Relaxed crystal structures

CoSc2O4 (Fd-3m), relaxed in r2SCAN+U:
{"group": "Fd-3m", "origin": 2, "cell": {"a": 8.747}, "sites": [["Co", "8a", 0.125, 0.125, 0.125], ["Sc", "16d", 0.5, 0.5, 0.5], ["O", "32e", 0.2592, 0.2592, 0.2592]]}

Co2ScAl3O8 (P4332), relaxed in r2SCAN+U:
{"group": "P4_332", "cell": {"a": 8.259}, "sites": [["Co", "8c", 1.0018, 1.0018, 1.0018], ["Sc", "4b", 0.625, 0.625, 0.625], ["Al", "12d", 0.125, 0.384, 0.866], ["O", "8c", 0.386, 0.386, 0.386], ["O", "24e", 0.0978, 0.1269, 0.3925]]}

MgCoHfO4 (P4122), relaxed in r2SCAN+U:
{"group": "P4_122", "cell": {"a": 6.154, "c": 8.645}, "sites": [["Co", "4c", 0.2526, 0.2526, 0.375], ["Mg", "4a", 0, 0.23, 0], ["Hf", "4b", 0.5, 0.2276, 0], ["O", "8d", 0.9882, 0.7484, 0.2593], ["O", "8d", 0.5249, 0.2534, 0.2403]]}

CaCo7Al16O32 (P-43m), relaxed in r2SCAN+U:
{"group": "P-43m", "cell": {"a": 8.15}, "sites": [["Ca", "1a", 0, 0, 0], ["Co", "3c", 0, 0.5, 0.5], ["Co", "4e", 0.2513, 0.2513, 0.2513], ["Al", "4e", 0.6241, 0.6241, 0.6241], ["Al", "12i", 0.8723, 0.8723, 0.622], ["O", "4e", 0.8509, 0.8509, 0.8509], ["O", "4e", 0.3901, 0.3901, 0.3901], ["O", "12i", 0.1099, 0.1099, 0.3886], ["O", "12i", 0.3632, 0.3632, 0.8584]]}

CoScAlO4 (P2/m), relaxed in r2SCAN+U:
{"group": "P2/m", "cell": {"a": 5.687, "b": 3.223, "c": 8.543, "beta": 104.13}, "sites": [["Sc", "1a", 0, 0, 0], ["Sc", "1e", 0.5, 0.5, 0], ["Co", "2m", 0.2132, 0, 0.6512], ["Al", "2n", 0.709, 0.5, 0.6408], ["O", "2m", 0.2881, 0, 0.8873], ["O", "2n", 0.787, 0.5, 0.8672], ["O", "2m", 0.1506, 0, 0.3782], ["O", "2n", 0.6162, 0.5, 0.3962]]}

Co2Sc3AlO8 (P4332), relaxed in r2SCAN+U:
{"group": "P4_332", "cell": {"a": 8.585}, "sites": [["Co", "8c", 1.0009, 1.0009, 1.0009], ["Al", "4b", 0.625, 0.625, 0.625], ["Sc", "12d", 0.125, 0.3678, 0.8822], ["O", "8c", 0.3854, 0.3854, 0.3854], ["O", "24e", 0.1238, 0.1002, 0.3816]]}

Co2ScAl3O8 (R-3m), relaxed in r2SCAN+U:
{"group": "R-3m", "cell": {"a": 5.768, "c": 14.702}, "sites": [["Sc", "3a", 0, 0, 0], ["Al", "9d", 0.5, 0, 0.5], ["Co", "6c", 0, 0, 0.3747], ["O", "6c", 0, 0, 0.2361], ["O", "18h", 0.1527, 0.8473, 0.0954]]}

Co2ScAl3O8 (P21), relaxed in r2SCAN+U:
{"group": "P2_1", "cell": {"a": 5.893, "b": 8.186, "c": 5.826, "beta": 89.97}, "sites": [["Co", "2a", 0.2572, 0, 0.0006], ["Sc", "2a", 0.0034, 0.248, 0.7582], ["Al", "2a", 0.2604, 0.001, 0.5072], ["Al", "2a", 0.4958, 0.2457, 0.7497], ["Co", "2a", 0.2514, 0.3769, 0.2556], ["Al", "2a", 0.2591, 0.6223, 0.7416], ["O", "2a", 0.7307, 0.2355, 0.9907], ["O", "2a", 0.9652, 0.4984, 0.266], ["O", "2a", 0.7298, 0.7526, 0.0283], ["O", "2a", 0.9922, 0.5078, 0.7277], ["O", "2a", 0.2664, 0.2295, 0.5214], ["O", "2a", 0.5067, 0.4851, 0.7298], ["O", "2a", 0.2688, 0.7615, 0.4919], ["O", "2a", 0.5166, 0.5185, 0.2653]]}
